Relaxed surfaces of InSnPt (P4/nmm)

Miller indices refer to the conventional cell with roughly a = 4.5 Å, c = 6.4 Å. A slab's termination, or an adsorbate's site, needn't be the most stable one. Unless it was free, the lattice is the bulk crystal's, which may come from another functional.

A (101) slab (4 In, 4 Pt and 4 Sn atoms), relaxed in RPBE:
12
Lattice="4.6595 0 0 0 8.0205 0 0 0 20.0288" pbc="T T F"
Sn 1.165 3.35 7.073
In 3.495 7.339 7.241
Pt 3.495 4.604 8.109
Pt 1.165 0.729 8.236
Sn 3.495 2.029 9.039
In 1.165 5.951 9.052
Sn 1.165 0.577 10.99
In 3.495 4.676 10.976
Pt 3.495 1.878 11.793
Pt 1.165 6.023 11.92
In 1.165 3.289 12.788
Sn 3.495 7.277 12.956

A (101) slab with C added as an adsorbate (1 C, 8 In, 8 Pt and 8 Sn atoms), relaxed in RPBE with the first 12 atoms held:
25
Lattice="4.6595 8.0205 0 -4.6595 8.0205 0 0 0 20.0288" pbc="T T F"
Sn 1.165 3.35 5.823
Sn 1.165 11.371 5.823
In -1.165 7.339 5.991
In 3.495 7.339 5.991
Pt -1.165 4.604 6.859
Pt -1.165 12.625 6.859
Pt -3.495 8.749 6.986
Pt 1.165 8.749 6.986
Sn -1.165 2.029 7.789
In 1.165 5.951 7.802
Sn -1.165 10.05 7.789
In 1.165 13.972 7.802
In -1.104 4.759 9.724
Sn 1.093 8.486 9.74
In -1.167 12.713 9.678
Sn -3.298 8.481 9.763
Pt 3.077 10.155 10.482
Pt -1.115 9.887 10.571
Pt -3.446 5.955 10.733
Pt 1.226 5.963 10.754
C -0.083 1.252 11.363
In 1.295 3.224 11.707
In 0.913 11.412 11.741
Sn -1.101 7.221 11.828
Sn 3.683 7.192 11.93

A (101) slab with C added as an adsorbate (1 C, 8 In, 8 Pt and 8 Sn atoms), relaxed in RPBE with the first 12 atoms held:
25
Lattice="4.6595 8.0205 0 -4.6595 8.0205 0 0 0 20.0288" pbc="T T F"
Sn 1.165 3.35 5.823
Sn 1.165 11.371 5.823
In -1.165 7.339 5.991
In 3.495 7.339 5.991
Pt -1.165 4.604 6.859
Pt -1.165 12.625 6.859
Pt -3.495 8.749 6.986
Pt 1.165 8.749 6.986
Sn -1.165 2.029 7.789
In 1.165 5.951 7.802
Sn -1.165 10.05 7.789
In 1.165 13.972 7.802
In -1.105 4.699 9.729
Sn 1.165 8.563 9.71
In -1.224 12.72 9.729
Sn -3.495 8.7 9.773
Pt -1.158 9.93 10.56
Pt 3.488 9.93 10.56
Pt 1.165 13.729 10.618
Pt 1.165 6.042 10.729
In 1.165 3.346 11.582
In 1.165 11.14 11.573
C -3.495 7.312 11.74
Sn -1.215 7.522 12.014
Sn 3.545 7.522 12.014

A (101) slab with C added as an adsorbate (1 C, 8 In, 8 Pt and 8 Sn atoms), relaxed in RPBE with the first 12 atoms held:
25
Lattice="4.6595 8.0205 0 -4.6595 8.0205 0 0 0 20.0288" pbc="T T F"
Sn 1.165 3.35 5.823
Sn 1.165 11.371 5.823
In -1.165 7.339 5.991
In 3.495 7.339 5.991
Pt -1.165 4.604 6.859
Pt -1.165 12.625 6.859
Pt -3.495 8.749 6.986
Pt 1.165 8.749 6.986
Sn -1.165 2.029 7.789
In 1.165 5.951 7.802
Sn -1.165 10.05 7.789
In 1.165 13.972 7.802
In -1.049 4.616 9.737
Sn 1.173 8.583 9.714
Sn -3.458 8.723 9.748
In -1.236 12.601 9.722
Pt 3.498 9.907 10.547
Pt -1.11 9.881 10.602
Pt 0.794 14.228 10.587
Pt 1.203 6.013 10.692
C -2.432 5.381 11.573
In 1.199 3.301 11.679
In 1.244 11.219 11.767
Sn 3.315 7.423 11.897
Sn -0.986 7.177 11.968

A (101) slab (8 In, 8 Pt and 8 Sn atoms), relaxed in RPBE with the first 12 atoms held:
24
Lattice="4.6595 8.0205 0 -4.6595 8.0205 0 0 0 20.0288" pbc="T T F"
Sn 1.165 3.35 5.823
Sn 1.165 11.371 5.823
In -1.165 7.339 5.991
In 3.495 7.339 5.991
Pt -1.165 4.604 6.859
Pt -1.165 12.625 6.859
Pt -3.495 8.749 6.986
Pt 1.165 8.749 6.986
Sn -1.165 2.029 7.789
In 1.165 5.951 7.802
Sn -1.165 10.05 7.789
In 1.165 13.972 7.802
In -1.164 4.66 9.73
Sn -3.494 8.564 9.746
Sn 1.166 8.564 9.746
In -1.164 12.68 9.73
Pt -1.164 9.871 10.529
Pt 3.495 9.871 10.529
Pt 1.166 6.001 10.682
Pt 1.166 14.022 10.682
In 1.166 3.276 11.497
In 1.165 11.297 11.496
Sn -1.164 7.267 11.728
Sn 3.495 7.267 11.727

A (101) slab with CH3 added as an adsorbate (1 C, 3 H, 8 In, 8 Pt and 8 Sn atoms), relaxed in RPBE with the first 12 atoms held:
28
Lattice="4.6595 8.0205 0 -4.6595 8.0205 0 0 0 20.0288" pbc="T T F"
Sn 1.165 3.35 5.823
Sn 1.165 11.371 5.823
In -1.165 7.339 5.991
In 3.495 7.339 5.991
Pt -1.165 4.604 6.859
Pt -1.165 12.625 6.859
Pt -3.495 8.749 6.986
Pt 1.165 8.749 6.986
Sn -1.165 2.029 7.789
In 1.165 5.951 7.802
Sn -1.165 10.05 7.789
In 1.165 13.972 7.802
In -1.168 4.654 9.731
In -1.166 12.662 9.746
Sn -3.469 8.593 9.763
Sn 1.135 8.594 9.763
Pt 3.492 9.876 10.526
Pt -1.167 9.897 10.553
Pt 1.164 6.011 10.655
Pt 1.159 14.032 10.658
In 1.14 3.298 11.52
In 1.185 11.319 11.521
Sn -1.167 7.238 11.725
Sn 3.491 7.282 11.659
C 3.478 7.309 13.877
H 3.466 6.273 14.239
H 2.578 7.84 14.213
H 4.379 7.827 14.228

A (101) slab with CH3 added as an adsorbate (1 C, 3 H, 8 In, 8 Pt and 8 Sn atoms), relaxed in RPBE with the first 12 atoms held:
28
Lattice="4.6595 8.0205 0 -4.6595 8.0205 0 0 0 20.0288" pbc="T T F"
Sn 1.165 3.35 5.823
Sn 1.165 11.371 5.823
In -1.165 7.339 5.991
In 3.495 7.339 5.991
Pt -1.165 4.604 6.859
Pt -1.165 12.625 6.859
Pt -3.495 8.749 6.986
Pt 1.165 8.749 6.986
Sn -1.165 2.029 7.789
In 1.165 5.951 7.802
Sn -1.165 10.05 7.789
In 1.165 13.972 7.802
Sn 1.165 8.598 9.737
In -1.139 4.649 9.757
Sn -3.495 8.617 9.776
In -1.191 12.669 9.757
Pt -1.159 9.897 10.514
Pt 3.488 9.897 10.514
Pt -3.495 6.022 10.649
Pt 1.165 6.016 10.636
In 1.165 11.324 11.503
In 1.165 3.307 11.658
Sn -1.154 7.288 11.687
Sn 3.483 7.288 11.687
C 1.165 3.218 13.877
H 1.165 2.166 14.191
H 0.266 3.723 14.253
H 2.064 3.723 14.253
